Relaxed structures from a DFT study of the Si vacancy at the C core of the basal 90° Shockley partial in SiC (P63mc)

They can include metastable forms and reference structures, such as a clean host or a free molecule. Learned potentials proposed many of the starting structures, and made any amorphous part.

The defect in the dipole's cell (C448Si447), relaxed in r2SCAN:
895
Lattice="19.5527 -20.1928 -1.5565 17.7566 20.1928 1.5522 0 0 12.3107" pbc="T T T"
C 17.58 -17.965 -0.023
Si 19.369 -17.341 -0.023
C 19.452 -15.448 -0.02
Si 15.936 -14.796 -0.015
Si 21.239 -14.821 -0.023
C 15.967 -12.906 -0.013
C 21.28 -12.919 -0.021
Si 14.203 -12.276 -0.01
Si 19.509 -12.287 -0.017
Si 24.851 -12.312 -0.028
C 14.203 -10.403 -0.007
C 19.519 -10.395 -0.014
C 24.865 -10.4 -0.021
Si 12.428 -9.793 -0.001
Si 17.74 -9.765 -0.011
Si 23.083 -9.756 -0.017
Si 28.432 -9.768 -0.022
C 12.413 -7.921 0.004
C 17.719 -7.872 -0.008
C 23.075 -7.844 -0.014
C 28.443 -7.837 -0.014
Si 8.89 -7.352 -0.001
Si 14.171 -7.284 -0.001
Si 19.488 -7.24 -0.011
Si 24.858 -7.199 -0.014
Si 30.236 -7.21 -0.022
C 8.899 -5.506 0.002
C 14.13 -5.407 0.001
C 19.433 -5.349 -0.011
C 24.828 -5.286 -0.009
C 30.265 -5.292 -0.025
Si 5.433 -4.787 -0.006
Si 10.632 -4.845 0.005
Si 15.871 -4.748 -0.006
Si 21.198 -4.705 -0.014
Si 32.087 -4.692 -0.016
Si 26.619 -4.62 0.026
C 10.622 -2.975 0.005
C 5.538 -2.885 -0.015
C 15.764 -2.855 -0.006
C 21.078 -2.809 -0.018
C 32.17 -2.785 -0.021
Si 13.975 -2.254 -0.004
Si 3.831 -2.223 0.002
Si 19.255 -2.197 -0.014
Si 24.637 -2.115 0.006
Si 30.379 -2.109 -0.033
C 4.144 -0.335 0.02
C 19.034 -0.312 -0.014
C 36.031 -0.302 -0.02
C 26.562 -2.685 0.087
Si 8.909 -2.28 0.081
Si 6.053 0.26 0.067
Si 27.165 0.536 0.367
Si 9.262 -0.037 1.253
Si 25.071 0.535 1.399
C 8.922 1.993 1.407
C 20.229 -17.979 1.518
Si 22.032 -17.359 1.517
C 22.114 -15.463 1.515
C 16.804 -15.433 1.522
Si 18.582 -14.808 1.52
Si 23.913 -14.845 1.507
C 13.323 -12.884 1.53
C 18.621 -12.912 1.522
C 23.949 -12.936 1.511
Si 16.854 -12.282 1.525
Si 22.175 -12.293 1.517
C 11.547 -10.413 1.537
C 16.858 -10.398 1.527
C 22.189 -10.393 1.522
C 27.538 -10.416 1.516
Si 9.772 -9.807 1.541
Si 15.082 -9.777 1.532
Si 20.406 -9.76 1.525
Si 25.76 -9.757 1.519
C 9.766 -7.944 1.543
C 15.062 -7.894 1.534
C 20.39 -7.861 1.527
C 25.762 -7.834 1.524
Si 11.526 -7.316 1.541
Si 16.822 -7.256 1.531
Si 22.166 -7.225 1.525
Si 27.55 -7.191 1.529
C 6.251 -5.46 1.541
C 11.504 -5.448 1.545
C 16.77 -5.371 1.532
C 22.116 -5.33 1.526
C 27.558 -5.27 1.542
Si 8.026 -4.908 1.529
Si 13.241 -4.787 1.538
Si 18.522 -4.725 1.528
Si 23.89 -4.676 1.528
Si 29.388 -4.658 1.528
C 8.044 -3.091 1.514
C 2.913 -2.86 1.535
C 13.164 -2.901 1.541
C 18.401 -2.831 1.526
C 23.77 -2.781 1.53
C 29.458 -2.761 1.528
Si 11.396 -2.313 1.541
Si 16.595 -2.217 1.531
Si 21.93 -2.173 1.526
Si 33.127 -2.175 1.521
C 11.094 -0.444 1.526
C 1.373 -0.313 1.523
C 16.342 -0.333 1.53
C 21.678 -0.291 1.522
C 33.369 -0.282 1.492
Si 3.188 0.306 1.528
Si 14.499 0.276 1.535
Si 19.874 0.329 1.529
Si 35.172 0.336 1.511
Si 29.927 0.393 1.519
C 3.351 2.197 1.53
C 14.355 2.168 1.527
C 19.711 2.221 1.532
C 24.904 2.387 1.548
Si 10.707 2.695 1.493
Si 5.17 2.797 1.528
Si 16.131 2.814 1.529
Si 21.457 2.866 1.533
Si 31.856 2.892 1.54
C 10.662 4.617 1.516
C 5.241 4.696 1.523
C 16.052 4.706 1.532
C 21.386 4.752 1.542
C 31.918 4.779 1.541
Si 7.051 5.291 1.499
Si 12.447 5.29 1.526
Si 17.825 5.353 1.535
Si 28.421 5.457 1.549
C 7.074 7.217 1.518
C 12.432 7.207 1.532
C 17.791 7.25 1.539
C 28.422 7.322 1.548
Si 10.647 7.84 1.528
Si 16.005 7.866 1.537
Si 21.337 7.891 1.545
C 10.655 9.762 1.535
C 16.005 9.762 1.54
C 21.329 9.77 1.546
Si 14.228 10.397 1.538
Si 19.559 10.402 1.544
C 14.255 12.305 1.542
C 19.58 12.295 1.547
Si 16.046 12.93 1.544
C 16.107 14.825 1.546
Si 17.906 15.455 1.548
C 18.026 17.352 1.547
Si 16.273 17.996 1.544
Si 6.374 -2.363 1.571
Si 27.662 -2.094 1.603
C 30.08 2.287 1.555
Si 26.657 2.991 1.6
C 26.659 4.847 1.575
Si 23.139 5.406 1.551
C 23.114 7.286 1.551
Si 26.647 7.918 1.556
C 26.642 9.779 1.553
Si 24.867 10.39 1.551
C 24.869 12.259 1.553
Si 21.356 12.912 1.55
C 21.409 14.799 1.551
C 28.155 -0.24 1.732
C 6.749 -0.529 1.771
C 8.222 -0.577 2.617
Si 24.852 -12.313 3.05
Si 8.783 -2.39 3.023
Si 24.678 -2.119 3.038
C 30.824 -0.25 3.009
C 24.401 -0.236 2.995
Si 22.543 0.361 3.041
Si 32.57 0.359 3.045
Si 7.915 2.687 2.969
C 7.944 4.62 3.016
C 17.576 -17.965 3.058
Si 19.367 -17.342 3.059
C 19.451 -15.448 3.059
Si 15.947 -14.783 3.063
Si 21.238 -14.821 3.055
C 15.974 -12.898 3.065
C 21.28 -12.919 3.057
Si 14.205 -12.278 3.069
Si 19.508 -12.287 3.061
C 14.204 -10.405 3.072
C 19.518 -10.395 3.064
C 24.866 -10.401 3.057
Si 12.429 -9.794 3.073
Si 17.74 -9.767 3.067
Si 23.083 -9.756 3.06
Si 28.431 -9.767 3.059
C 12.415 -7.924 3.074
C 17.718 -7.874 3.069
C 23.076 -7.845 3.063
C 28.443 -7.836 3.069
Si 8.884 -7.347 3.083
Si 14.171 -7.285 3.072
Si 19.487 -7.241 3.066
Si 24.859 -7.2 3.063
Si 30.237 -7.21 3.07
C 8.882 -5.495 3.082
C 14.131 -5.409 3.072
C 19.431 -5.351 3.067
C 24.831 -5.289 3.064
C 30.267 -5.292 3.079
Si 5.412 -4.814 3.091
Si 10.616 -4.836 3.076
Si 15.87 -4.747 3.07
Si 21.195 -4.707 3.065
Si 32.095 -4.699 3.07
Si 26.622 -4.622 3.07
C 5.489 -2.936 3.106
C 10.565 -2.944 3.076
C 15.761 -2.854 3.071
C 21.071 -2.814 3.063
C 32.191 -2.804 3.074
C 26.57 -2.689 3.073
Si 13.968 -2.252 3.079
Si 3.786 -2.241 3.087
Si 19.251 -2.198 3.065
Si 30.418 -2.114 3.065
C 13.653 -0.373 3.107
C 3.96 -0.344 3.087
C 19.018 -0.314 3.058
C 36.012 -0.302 3.06
Si 5.741 0.245 3.126
Si 11.768 0.211 3.134
Si 0.514 0.322 3.071
Si 17.208 0.309 3.064
C 6.045 2.132 3.053
C 11.631 2.103 3.065
C 17.05 2.202 3.066
C 22.345 2.248 3.074
C 32.71 2.254 3.071
C 27.522 2.376 3.146
Si 13.425 2.77 3.069
Si 18.808 2.842 3.068
Si 24.063 2.931 3.097
Si 34.486 2.869 3.069
Si 29.273 2.998 3.09
C 13.36 4.668 3.067
C 18.728 4.729 3.074
C 24.023 4.803 3.1
C 29.296 4.85 3.083
Si 9.746 5.258 3.051
Si 15.142 5.328 3.071
Si 20.49 5.375 3.079
Si 25.776 5.446 3.109
Si 31.066 5.435 3.081
C 9.752 7.192 3.065
C 15.113 7.232 3.075
C 20.457 7.265 3.083
C 25.765 7.314 3.098
Si 13.324 7.85 3.072
Si 7.975 7.853 3.061
Si 18.677 7.879 3.079
Si 23.99 7.907 3.091
Si 29.307 7.917 3.088
C 13.329 9.759 3.076
C 18.671 9.767 3.082
C 23.982 9.775 3.09
Si 11.551 10.411 3.075
Si 16.898 10.399 3.08
Si 22.209 10.394 3.087
C 11.57 12.338 3.08
C 16.923 12.298 3.083
C 22.215 12.273 3.09
Si 13.37 12.948 3.08
Si 18.705 12.923 3.086
Si 23.987 12.869 3.091
C 13.419 14.849 3.081
C 18.766 14.814 3.088
Si 20.553 15.437 3.09
Si 15.232 15.467 3.084
C 15.342 17.366 3.082
Si 18.932 17.984 3.084
Si 27.874 0.563 3.44
Si 8.273 0.208 4.322
Si 29.972 0.538 4.468
C 8.762 2.072 4.514
C 20.23 -17.976 4.599
Si 22.033 -17.354 4.598
C 22.116 -15.46 4.594
C 16.802 -15.435 4.601
Si 18.581 -14.809 4.6
Si 23.914 -14.842 4.586
C 13.319 -12.89 4.608
C 18.621 -12.913 4.601
C 23.951 -12.934 4.59
Si 16.854 -12.282 4.604
Si 22.175 -12.292 4.595
C 11.546 -10.41 4.613
C 16.858 -10.398 4.607
C 22.189 -10.393 4.599
C 27.536 -10.418 4.595
Si 9.77 -9.804 4.62
Si 15.082 -9.776 4.609
Si 20.407 -9.759 4.602
Si 25.759 -9.757 4.597
C 9.763 -7.939 4.623
C 15.061 -7.893 4.611
C 20.391 -7.859 4.604
C 25.761 -7.832 4.603
Si 11.528 -7.325 4.609
Si 16.822 -7.256 4.608
Si 22.169 -7.222 4.603
Si 27.545 -7.182 4.608
C 6.257 -5.456 4.627
C 11.509 -5.464 4.603
C 16.769 -5.371 4.608
C 22.123 -5.324 4.603
C 27.536 -5.246 4.62
Si 8.018 -4.871 4.617
Si 13.246 -4.8 4.611
Si 18.522 -4.725 4.606
Si 23.902 -4.669 4.601
Si 29.342 -4.607 4.604
C 8.043 -3.018 4.606
C 2.906 -2.858 4.634
C 13.174 -2.919 4.609
C 18.401 -2.832 4.605
C 23.805 -2.766 4.592
C 29.341 -2.632 4.6
Si 11.405 -2.368 4.63
Si 6.368 -2.284 4.638
Si 16.598 -2.217 4.608
Si 21.942 -2.171 4.595
Si 33.138 -2.176 4.604
C 1.352 -0.313 4.624
C 16.37 -0.333 4.608
C 21.68 -0.292 4.569
C 33.37 -0.283 4.601
Si 3.156 0.306 4.64
Si 14.546 0.281 4.617
Si 19.876 0.329 4.586
Si 35.171 0.336 4.609
Si 25.112 0.388 4.594
C 3.351 2.197 4.615
C 14.372 2.173 4.603
C 19.708 2.221 4.605
C 24.951 2.286 4.628
C 30.139 2.389 4.618
Si 10.653 2.67 4.585
Si 5.177 2.8 4.603
Si 16.14 2.819 4.605
Si 21.452 2.867 4.61
Si 31.89 2.935 4.614
C 10.639 4.606 4.598
C 5.243 4.698 4.599
C 16.057 4.709 4.609
C 21.384 4.753 4.618
C 31.938 4.807 4.617
Si 7.054 5.285 4.58
Si 12.437 5.284 4.604
Si 17.828 5.355 4.613
Si 23.133 5.419 4.627
Si 28.421 5.447 4.632
C 7.077 7.213 4.598
C 12.428 7.206 4.609
C 17.792 7.251 4.618
C 23.11 7.294 4.629
C 28.421 7.315 4.628
Si 10.646 7.844 4.605
Si 16.007 7.867 4.615
Si 21.334 7.894 4.624
Si 26.647 7.917 4.635
C 10.654 9.764 4.612
C 16.005 9.763 4.618
C 21.326 9.771 4.626
C 26.642 9.778 4.633
Si 14.228 10.399 4.616
Si 19.556 10.4 4.623
Si 24.866 10.388 4.63
C 14.254 12.308 4.619
C 19.573 12.29 4.626
C 24.865 12.258 4.632
Si 16.045 12.93 4.622
Si 21.348 12.903 4.629
C 16.105 14.826 4.624
C 21.392 14.785 4.633
Si 17.904 15.455 4.627
C 18.022 17.353 4.628
Si 16.267 17.995 4.623
Si 27.378 -2.065 4.669
C 6.529 -0.389 4.671
Si 26.663 2.973 4.673
C 26.656 4.834 4.65
C 10.969 -0.538 4.789
C 26.889 -0.233 4.794
C 9.437 -0.567 5.483
Si 8.991 -2.369 6.043
C 17.58 -17.964 6.136
Si 19.37 -17.34 6.138
C 19.453 -15.447 6.138
Si 15.936 -14.796 6.14
Si 21.24 -14.82 6.135
C 15.968 -12.906 6.142
C 21.281 -12.918 6.135
Si 14.203 -12.277 6.145
Si 19.509 -12.286 6.138
Si 24.852 -12.314 6.131
C 14.203 -10.404 6.148
C 19.519 -10.394 6.141
C 24.865 -10.402 6.136
Si 17.74 -9.765 6.144
Si 23.083 -9.756 6.138
Si 28.431 -9.768 6.134
C 17.719 -7.873 6.146
C 23.076 -7.845 6.141
C 28.443 -7.836 6.141
Si 19.488 -7.24 6.144
Si 24.858 -7.199 6.142
Si 30.236 -7.21 6.134
C 19.433 -5.35 6.143
C 24.829 -5.286 6.147
C 30.265 -5.291 6.13
Si 15.871 -4.749 6.148
Si 21.198 -4.705 6.141
Si 32.087 -4.691 6.14
C 15.764 -2.857 6.148
C 21.08 -2.81 6.137
C 32.171 -2.785 6.135
Si 19.259 -2.197 6.14
Si 30.38 -2.11 6.122
C 19.044 -0.312 6.136
C 24.224 -0.26 6.097
C 36.023 -0.302 6.146
C 30.647 -0.218 6.075
Si 17.229 0.31 6.142
Si 22.478 0.352 6.121
Si 32.503 0.369 6.119
C 11.654 2.104 6.126
C 17.055 2.203 6.144
C 22.336 2.248 6.145
Si 7.908 2.719 6.091
Si 13.439 2.781 6.135
Si 18.813 2.842 6.147
C 7.947 4.635 6.125
C 13.365 4.676 6.142
Si 9.748 5.27 6.134
Si 15.146 5.332 6.147
C 9.753 7.199 6.143
Si 7.974 7.852 6.142
Si 13.326 7.851 6.148
Si 12.428 -9.794 6.151
C 12.414 -7.923 6.151
Si 8.881 -7.331 6.163
Si 14.171 -7.286 6.151
C 8.889 -5.47 6.162
C 14.13 -5.409 6.152
Si 10.651 -4.89 6.158
Si 5.432 -4.78 6.168
Si 26.619 -4.62 6.181
C 10.66 -3.063 6.154
C 5.532 -2.895 6.186
C 26.562 -2.685 6.242
Si 13.974 -2.257 6.152
Si 3.813 -2.223 6.178
Si 24.637 -2.115 6.161
C 13.725 -0.372 6.165
C 4.014 -0.328 6.191
Si 11.893 0.208 6.199
Si 0.512 0.325 6.163
Si 5.849 0.281 6.211
C 6.056 2.168 6.15
C 32.698 2.255 6.151
C 27.509 2.354 6.225
Si 24.057 2.935 6.151
Si 29.264 2.946 6.173
Si 34.481 2.866 6.152
C 18.731 4.73 6.153
C 24.02 4.805 6.159
C 29.289 4.819 6.169
Si 20.492 5.375 6.158
Si 25.776 5.444 6.183
Si 31.059 5.424 6.158
C 15.115 7.235 6.152
C 20.458 7.266 6.163
C 25.765 7.312 6.174
Si 18.678 7.88 6.159
Si 23.99 7.908 6.17
Si 29.306 7.92 6.164
C 13.331 9.758 6.153
C 18.672 9.768 6.162
C 23.982 9.776 6.17
Si 11.553 10.407 6.153
Si 16.898 10.399 6.159
Si 22.21 10.397 6.166
C 11.576 12.327 6.158
C 16.923 12.299 6.162
C 22.218 12.276 6.168
Si 13.372 12.945 6.16
Si 18.705 12.923 6.165
Si 23.991 12.873 6.173
C 13.425 14.846 6.164
C 18.764 14.814 6.169
Si 20.552 15.439 6.176
Si 15.235 15.466 6.165
C 15.348 17.365 6.166
Si 18.925 17.984 6.176
Si 27.164 0.536 6.523
Si 9.107 0.164 7.286
Si 25.07 0.535 7.554
C 8.911 2.049 7.599
C 20.233 -17.974 7.68
Si 22.04 -17.355 7.679
C 22.116 -15.46 7.675
C 16.803 -15.432 7.678
Si 18.581 -14.806 7.675
Si 23.915 -14.846 7.67
C 13.322 -12.883 7.685
C 18.62 -12.911 7.677
C 23.95 -12.937 7.671
Si 16.853 -12.281 7.68
Si 22.175 -12.293 7.674
C 11.546 -10.408 7.693
C 16.858 -10.398 7.683
C 22.189 -10.393 7.677
C 27.538 -10.416 7.673
Si 9.77 -9.802 7.696
Si 15.082 -9.777 7.687
Si 20.406 -9.76 7.68
Si 25.76 -9.758 7.675
C 9.764 -7.936 7.698
C 15.061 -7.894 7.689
C 20.39 -7.861 7.682
C 25.762 -7.834 7.68
Si 11.534 -7.334 7.697
Si 16.822 -7.257 7.686
Si 22.166 -7.225 7.681
Si 27.55 -7.191 7.685
C 11.518 -5.481 7.699
C 6.3 -5.401 7.703
C 16.77 -5.372 7.686
C 22.116 -5.33 7.681
C 27.558 -5.27 7.697
Si 8.078 -4.789 7.708
Si 13.243 -4.794 7.691
Si 18.524 -4.726 7.682
Si 23.89 -4.676 7.683
Si 29.388 -4.658 7.683
C 2.921 -2.852 7.711
C 8.194 -2.859 7.715
C 13.164 -2.904 7.689
C 18.407 -2.833 7.68
C 23.771 -2.781 7.685
C 29.457 -2.76 7.684
Si 11.383 -2.34 7.692
Si 6.473 -2.233 7.692
Si 16.605 -2.218 7.684
Si 21.931 -2.174 7.681
Si 33.126 -2.174 7.679
C 11.005 -0.467 7.707
C 6.847 -0.381 7.659
C 1.37 -0.309 7.708
C 16.387 -0.332 7.683
C 21.681 -0.292 7.677
C 33.368 -0.281 7.652
Si 3.184 0.314 7.718
Si 14.572 0.281 7.689
Si 19.879 0.329 7.684
Si 35.17 0.337 7.675
Si 29.927 0.393 7.674
C 3.354 2.205 7.696
C 14.372 2.174 7.678
C 19.713 2.222 7.686
C 30.08 2.287 7.71
C 24.904 2.387 7.703
Si 10.721 2.722 7.657
Si 5.172 2.816 7.68
Si 16.142 2.821 7.683
Si 21.458 2.867 7.689
Si 31.856 2.893 7.695
C 10.665 4.634 7.671
C 5.242 4.708 7.682
C 16.057 4.711 7.687
C 21.387 4.752 7.698
C 26.659 4.848 7.73
C 31.918 4.779 7.696
Si 7.055 5.288 7.671
Si 12.451 5.3 7.68
Si 17.828 5.356 7.691
Si 23.139 5.407 7.707
Si 28.421 5.458 7.704
C 7.078 7.214 7.683
C 12.434 7.214 7.687
C 17.792 7.252 7.696
C 23.114 7.287 7.708
C 28.421 7.324 7.703
Si 10.648 7.843 7.685
Si 16.006 7.868 7.693
Si 21.338 7.894 7.703
Si 26.646 7.919 7.712
C 10.655 9.764 7.691
C 16.005 9.763 7.697
C 21.33 9.774 7.706
C 26.641 9.78 7.71
Si 14.228 10.398 7.695
Si 19.56 10.403 7.701
Si 24.867 10.394 7.71
C 14.255 12.306 7.699
C 19.581 12.296 7.704
C 24.869 12.266 7.712
Si 16.045 12.93 7.701
Si 21.358 12.915 7.708
C 16.106 14.826 7.705
C 21.41 14.799 7.714
Si 17.905 15.455 7.71
C 18.021 17.352 7.715
Si 16.269 17.996 7.707
Si 27.662 -2.094 7.758
Si 26.656 2.991 7.755
C 28.155 -0.24 7.887
C 17.575 -17.963 9.214
Si 19.366 -17.338 9.214
C 19.449 -15.445 9.214
Si 15.946 -14.782 9.218
Si 21.237 -14.819 9.212
C 15.974 -12.897 9.22
C 21.279 -12.917 9.213
Si 14.205 -12.278 9.225
Si 19.508 -12.286 9.216
Si 24.854 -12.315 9.207
C 14.204 -10.405 9.228
C 19.518 -10.394 9.219
C 24.867 -10.402 9.213
Si 12.43 -9.795 9.232
Si 17.739 -9.766 9.223
Si 23.084 -9.757 9.216
Si 28.432 -9.767 9.214
C 12.417 -7.926 9.236
C 17.718 -7.874 9.225
C 23.076 -7.845 9.219
C 28.443 -7.836 9.224
Si 8.885 -7.326 9.235
Si 14.172 -7.285 9.229
Si 19.487 -7.241 9.222
Si 24.859 -7.201 9.219
Si 30.236 -7.21 9.226
C 8.895 -5.462 9.244
C 14.132 -5.408 9.228
C 19.431 -5.351 9.222
C 24.831 -5.29 9.219
C 30.266 -5.292 9.235
Si 10.651 -4.868 9.238
Si 5.453 -4.76 9.241
Si 15.873 -4.748 9.225
Si 21.196 -4.707 9.22
Si 32.093 -4.699 9.226
Si 26.622 -4.622 9.226
C 10.665 -3.028 9.245
C 5.581 -2.859 9.241
C 15.768 -2.856 9.222
C 21.073 -2.815 9.219
C 32.189 -2.803 9.23
C 26.57 -2.689 9.229
Si 13.98 -2.253 9.223
Si 3.849 -2.216 9.237
Si 19.254 -2.199 9.221
Si 24.678 -2.119 9.194
Si 30.417 -2.113 9.221
C 13.716 -0.371 9.216
C 4.107 -0.326 9.233
C 19.03 -0.315 9.217
C 36.015 -0.299 9.225
C 24.401 -0.237 9.151
C 30.822 -0.25 9.165
Si 11.869 0.21 9.192
Si 0.522 0.326 9.242
Si 5.975 0.291 9.195
Si 17.227 0.31 9.222
Si 22.543 0.361 9.197
Si 32.567 0.36 9.202
C 11.657 2.103 9.199
C 6.077 2.168 9.197
C 17.056 2.203 9.222
C 22.345 2.248 9.23
C 32.709 2.255 9.227
Si 7.929 2.659 9.16
Si 13.442 2.779 9.217
Si 18.812 2.843 9.224
Si 34.484 2.871 9.226
Si 29.273 2.998 9.246
C 7.962 4.598 9.2
C 13.365 4.674 9.22
C 18.731 4.731 9.23
C 29.295 4.851 9.238
Si 9.751 5.257 9.212
Si 15.146 5.332 9.227
Si 20.491 5.377 9.235
Si 31.066 5.436 9.236
C 9.753 7.191 9.223
C 15.114 7.235 9.231
C 20.458 7.267 9.24
Si 13.324 7.849 9.229
Si 7.977 7.853 9.222
Si 18.678 7.882 9.236
Si 23.99 7.91 9.247
Si 29.306 7.92 9.243
C 13.329 9.759 9.233
C 18.673 9.771 9.239
C 23.984 9.779 9.247
Si 11.551 10.412 9.231
Si 16.899 10.401 9.236
Si 22.217 10.407 9.244
C 11.57 12.338 9.236
C 16.926 12.3 9.239
C 22.234 12.295 9.246
Si 13.37 12.948 9.236
Si 18.709 12.927 9.243
C 13.418 14.849 9.238
C 18.771 14.818 9.247
Si 15.231 15.468 9.242
C 15.339 17.367 9.242
C 27.522 2.376 9.301
Si 24.062 2.931 9.253
C 24.023 4.803 9.256
Si 25.776 5.447 9.264
C 25.765 7.314 9.253
Si 24.01 12.905 9.25
Si 20.561 15.446 9.253
Si 18.936 17.987 9.255
Si 9.011 -2.292 9.389
Si 27.873 0.563 9.595
C 9.454 -0.56 10.222
C 8.446 0.326 10.559
Si 29.97 0.538 10.623
C 20.234 -17.975 10.747
Si 22.038 -17.356 10.747
C 22.116 -15.461 10.747
Si 23.915 -14.848 10.741
C 23.95 -12.938 10.744
C 27.538 -10.418 10.749
C 23.804 -2.766 10.748
C 10.969 -0.496 10.659
C 6.928 -0.267 10.733
C 21.68 -0.292 10.728
Si 19.876 0.328 10.747
Si 25.111 0.388 10.75
C 8.753 1.882 10.724
Si 10.671 2.622 10.733
C 10.633 4.576 10.748
Si 7.062 5.277 10.743
C 16.801 -15.434 10.756
Si 18.58 -14.808 10.755
C 13.319 -12.89 10.764
C 18.62 -12.912 10.756
Si 16.853 -12.281 10.76
Si 22.175 -12.293 10.75
C 11.548 -10.41 10.77
C 16.857 -10.397 10.763
C 22.189 -10.393 10.755
Si 9.772 -9.805 10.77
Si 15.082 -9.775 10.766
Si 20.407 -9.76 10.758
Si 25.76 -9.757 10.752
C 9.768 -7.942 10.769
C 15.061 -7.892 10.768
C 20.391 -7.859 10.76
C 25.761 -7.832 10.758
Si 11.531 -7.324 10.776
Si 16.822 -7.256 10.765
Si 22.169 -7.222 10.758
Si 27.545 -7.182 10.763
C 11.515 -5.463 10.781
C 6.279 -5.436 10.775
C 16.769 -5.371 10.765
C 22.123 -5.324 10.759
C 27.536 -5.246 10.776
Si 8.047 -4.849 10.798
Si 13.25 -4.798 10.771
Si 18.522 -4.725 10.761
Si 23.901 -4.669 10.757
Si 29.342 -4.607 10.76
C 8.117 -2.993 10.835
C 13.19 -2.914 10.77
C 2.931 -2.846 10.771
C 18.402 -2.833 10.76
C 29.34 -2.632 10.756
Si 11.431 -2.357 10.769
Si 6.486 -2.229 10.776
Si 16.6 -2.218 10.763
Si 21.942 -2.172 10.751
Si 33.137 -2.175 10.76
Si 27.378 -2.065 10.824
C 1.41 -0.309 10.774
C 16.375 -0.333 10.76
C 33.368 -0.283 10.756
Si 3.253 0.308 10.782
Si 14.555 0.28 10.754
Si 35.168 0.338 10.764
C 3.376 2.197 10.771
C 14.377 2.173 10.754
C 19.708 2.221 10.762
C 24.951 2.286 10.784
C 30.138 2.389 10.774
Si 5.202 2.786 10.765
Si 16.144 2.819 10.76
Si 21.452 2.867 10.766
Si 31.889 2.936 10.769
Si 26.663 2.973 10.829
C 5.252 4.688 10.761
C 16.058 4.709 10.764
C 21.384 4.753 10.773
C 26.657 4.834 10.805
C 31.937 4.808 10.772
Si 12.436 5.272 10.758
Si 17.829 5.356 10.769
Si 23.133 5.42 10.782
Si 28.421 5.448 10.787
C 7.078 7.209 10.755
C 12.425 7.197 10.764
C 17.792 7.252 10.773
C 23.11 7.295 10.784
C 28.421 7.317 10.784
Si 10.646 7.841 10.762
Si 16.007 7.868 10.771
Si 21.336 7.898 10.779
Si 26.647 7.918 10.789
C 10.655 9.762 10.768
C 16.006 9.764 10.773
C 21.33 9.778 10.78
C 26.641 9.779 10.786
Si 14.228 10.399 10.772
Si 19.561 10.407 10.778
Si 24.869 10.396 10.785
C 14.255 12.308 10.775
C 19.586 12.3 10.78
C 24.872 12.269 10.787
Si 16.046 12.931 10.777
Si 21.364 12.922 10.785
C 16.107 14.827 10.78
C 21.425 14.811 10.788
Si 17.906 15.457 10.784
C 18.023 17.355 10.788
Si 16.268 17.997 10.782
C 26.888 -0.233 10.949
C 30.645 -0.218 12.23
C 13.679 -0.375 12.272
C 24.224 -0.26 12.253
Si 11.83 0.211 12.253
Si 0.525 0.325 12.299
Si 17.213 0.309 12.303
Si 22.478 0.352 12.278
Si 32.501 0.37 12.274
C 6.09 2.147 12.327
C 11.66 2.099 12.269
C 17.051 2.201 12.303
C 22.336 2.248 12.301
C 32.697 2.256 12.306
Si 7.931 2.675 12.265
Si 13.439 2.774 12.287
Si 18.81 2.84 12.304
Si 24.057 2.935 12.306
Si 29.264 2.946 12.328
Si 34.48 2.868 12.306
C 7.956 4.609 12.273
C 13.363 4.669 12.297
C 18.729 4.729 12.308
C 24.02 4.805 12.314
C 29.289 4.819 12.324
Si 9.748 5.253 12.287
Si 15.143 5.329 12.302
Si 20.491 5.375 12.312
Si 25.776 5.444 12.338
Si 31.059 5.424 12.314
C 9.754 7.189 12.298
C 15.114 7.232 12.307
C 20.458 7.266 12.316
C 25.765 7.312 12.329
Si 13.324 7.846 12.304
Si 7.976 7.851 12.295
Si 18.678 7.881 12.313
Si 23.99 7.909 12.324
Si 29.307 7.92 12.321
C 13.33 9.755 12.308
C 18.673 9.77 12.315
C 23.983 9.777 12.322
Si 11.553 10.406 12.308
Si 16.899 10.4 12.313
Si 22.213 10.401 12.32
C 11.576 12.326 12.313
C 16.926 12.301 12.315
C 22.226 12.284 12.323
Si 13.372 12.945 12.315
Si 18.71 12.927 12.318
Si 23.999 12.886 12.325
C 13.424 14.846 12.319
C 18.773 14.819 12.32
Si 20.563 15.449 12.324
Si 15.234 15.466 12.319
C 15.346 17.365 12.32
Si 18.945 17.988 12.322
C 27.509 2.354 12.38
